Relaxed surfaces of AsSc3Se3 (I4132)

Miller indices refer to the conventional cell with roughly a = 10.8 Å. A slab's termination, or an adsorbate's site, needn't be the most stable one. Unless it was free, the lattice is the bulk crystal's, which may come from another functional.

A (100) slab (8 As, 24 Sc and 24 Se atoms), relaxed in r2SCAN+rVV10:
56
Lattice="10.8678 0 0 0 10.8678 0 0 0 23.1034" pbc="T T F"
Se 9.63 1.338 7.124
Se 1.238 4.096 7.124
Se 3.967 1.288 7.435
Se 6.901 4.146 7.435
As 9.525 6.81 7.413
Se 4.079 6.857 7.438
Se 6.789 9.444 7.438
As 1.343 9.492 7.413
Sc 1.328 1.433 7.62
Sc 9.54 4.001 7.62
Sc 1.328 6.719 7.595
Sc 6.85 6.752 7.632
Sc 4.018 9.55 7.632
Sc 9.54 9.583 7.595
Sc 4.071 1.398 10.069
Sc 6.797 4.036 10.069
Se 1.365 1.346 10.234
Se 6.767 1.349 10.225
Se 4.101 4.085 10.225
Se 9.502 4.088 10.234
Se 1.365 6.794 10.19
Sc 4.069 6.761 10.184
Sc 9.529 6.792 10.181
Sc 1.338 9.51 10.181
Sc 6.799 9.541 10.184
Se 9.503 9.508 10.19
As 6.798 6.797 10.25
As 4.07 9.504 10.25
Sc 6.799 1.327 12.92
Sc 1.338 1.358 12.922
As 4.07 1.363 12.853
Se 9.503 1.36 12.913
Se 1.365 4.074 12.913
Sc 4.069 4.107 12.92
As 6.798 4.071 12.853
Sc 9.529 4.076 12.922
Se 4.101 6.783 12.878
Se 9.502 6.779 12.869
Se 1.365 9.522 12.869
Se 6.767 9.519 12.878
Sc 6.797 6.832 13.035
Sc 4.071 9.47 13.035
Sc 4.018 1.318 15.471
Sc 9.54 1.285 15.508
Sc 1.328 4.149 15.508
Sc 6.85 4.116 15.471
Sc 9.54 6.867 15.484
Sc 1.328 9.435 15.484
As 1.343 1.376 15.691
Se 6.789 1.423 15.665
Se 4.079 4.01 15.665
As 9.525 4.058 15.691
Se 6.901 6.722 15.668
Se 3.967 9.58 15.668
Se 1.238 6.772 15.979
Se 9.63 9.53 15.979

A (310) slab (12 As, 36 Sc and 36 Se atoms), relaxed in r2SCAN+rVV10:
84
Lattice="10.8678 0 0 -5.4339 17.1835 0 0 0 25.2623" pbc="T T F"
Se -4.225 15.623 7.379
Se 1.498 15.633 7.401
Sc 4.069 15.799 7.684
Se 3.812 9.792 7.793
Se 4.092 1.125 8.06
As 9.52 1.049 8.338
Se -1.178 9.483 8.28
Sc 1.464 0.889 8.481
Sc 6.709 0.882 8.479
Sc 1.433 9.617 8.571
Se 1.355 3.472 8.865
As 6.814 3.475 9.174
Sc 4.062 11.855 9.222
Se 6.801 12.006 9.152
As 1.341 12.098 9.181
Sc -1.343 11.906 9.305
Sc 4.008 3.401 9.355
Sc 9.597 3.441 9.387
Sc -4.066 14.616 9.848
Sc 1.335 14.645 9.904
Se -1.366 14.519 9.952
As 4.07 14.583 10.003
Se 4.127 5.945 10.061
Se -1.422 5.999 10.085
Sc 6.728 5.902 10.243
Sc -1.359 8.568 10.783
Se 6.803 0.016 10.928
Sc 9.514 0.034 10.927
Se 6.815 8.549 10.933
Se -4.079 17.138 10.911
Se 1.363 8.603 10.953
Sc 6.774 11.123 11.734
Se 4.08 11.171 11.742
Se 4.092 2.585 11.842
Sc 6.801 2.567 11.793
Se 9.516 2.582 11.838
As -1.362 11.141 11.813
Sc 1.376 11.207 11.799
As -4.074 13.762 12.51
Se 1.347 13.776 12.527
Sc 4.033 5.181 12.59
Sc -1.331 13.766 12.559
Sc -1.331 5.135 12.703
Se 1.347 5.125 12.735
Sc 4.033 13.721 12.672
As 6.794 5.139 12.753
As -1.362 7.761 13.449
Se -1.352 16.319 13.424
Se 4.092 16.317 13.421
Sc 1.376 7.695 13.463
Se 4.08 7.731 13.52
Sc 6.774 7.778 13.528
Sc -4.067 16.335 13.469
Se 1.369 1.702 14.335
Sc 4.08 1.685 14.335
Se 1.363 10.299 14.309
Se 6.815 10.353 14.329
Se 6.788 1.763 14.352
Sc -1.359 10.334 14.48
Sc 6.728 13 15.02
Se -1.422 12.903 15.178
Se 4.127 12.956 15.201
As 4.07 4.319 15.259
Se -1.366 4.382 15.31
Sc 1.335 4.257 15.358
Sc 6.802 4.286 15.414
Sc -1.27 15.461 15.876
Sc 4.008 15.501 15.907
Sc -1.343 6.996 15.957
Sc 4.062 7.047 16.041
As 1.341 6.804 16.081
Se 6.801 6.896 16.111
As -4.054 15.426 16.088
Se 1.355 15.43 16.397
Sc 1.433 9.285 16.691
Sc 1.275 0.836 16.783
Sc 6.898 0.829 16.781
As 4.086 0.669 16.924
Se -1.178 9.419 16.982
Se 9.525 0.594 17.202
Se 3.812 9.11 17.469
Sc 4.069 3.103 17.578
Se 1.498 3.269 17.861
Se 6.643 3.278 17.883

A (110) slab (8 As, 24 Sc and 24 Se atoms), relaxed in r2SCAN+rVV10:
56
Lattice="9.4118 0 0 -3.1373 8.8735 0 0 0 30.3065" pbc="T T F"
Se 6.118 7.685 7.147
Se 2.3 3.18 7.491
Sc 0.805 1.042 7.778
Se -0.787 2.266 9.406
Se 5.481 4.434 9.379
Se 2.305 6.583 9.404
Sc 6.894 6.788 9.37
Sc 3.815 2.275 9.465
Sc 0.952 4.365 9.451
As -0.739 8.866 9.465
As -0.8 5.544 11.225
Se 5.448 1.146 11.261
Sc 7.028 3.34 11.277
Sc 3.882 5.606 11.272
Sc 0.832 7.734 11.271
Se 5.467 7.781 11.331
Sc 0.758 1.084 11.395
As 2.357 3.314 11.39
Se 8.607 2.269 13.208
As 5.475 4.435 13.227
Se 2.349 6.619 13.235
Sc -2.348 6.666 13.226
Se -0.773 8.845 13.209
Sc 3.957 2.152 13.272
Sc 0.745 4.464 13.274
Se 2.366 3.331 15.117
Se -0.831 5.544 15.13
Sc 3.898 5.549 15.147
Se 5.489 1.123 15.189
Sc 7.069 3.307 15.159
Se 5.503 7.72 15.176
Sc 3.847 2.23 17.034
Sc 3.961 8.846 17.033
Se 2.322 0.001 17.098
Se 8.595 2.202 17.071
As 5.494 4.422 17.08
Sc -2.344 6.663 17.08
Se 2.407 6.653 17.098
As 5.476 1.108 18.916
Sc 0.769 7.731 18.912
Sc 0.74 1.144 19.035
Se 2.402 3.3 19.046
Sc 7.128 3.31 19.034
Se -0.761 5.529 18.976
Sc 3.944 5.521 19.03
As 5.494 7.749 19.081
As 2.331 0.041 20.841
Sc 4.01 2.137 20.842
Sc 6.935 0.134 20.855
Se 8.575 2.15 20.903
Se 5.491 4.428 20.928
Sc -2.173 6.544 20.937
Se 2.399 6.668 20.9
Sc 0.714 7.762 22.529
Se 5.369 1.01 22.816
Se -1.069 6.111 23.159
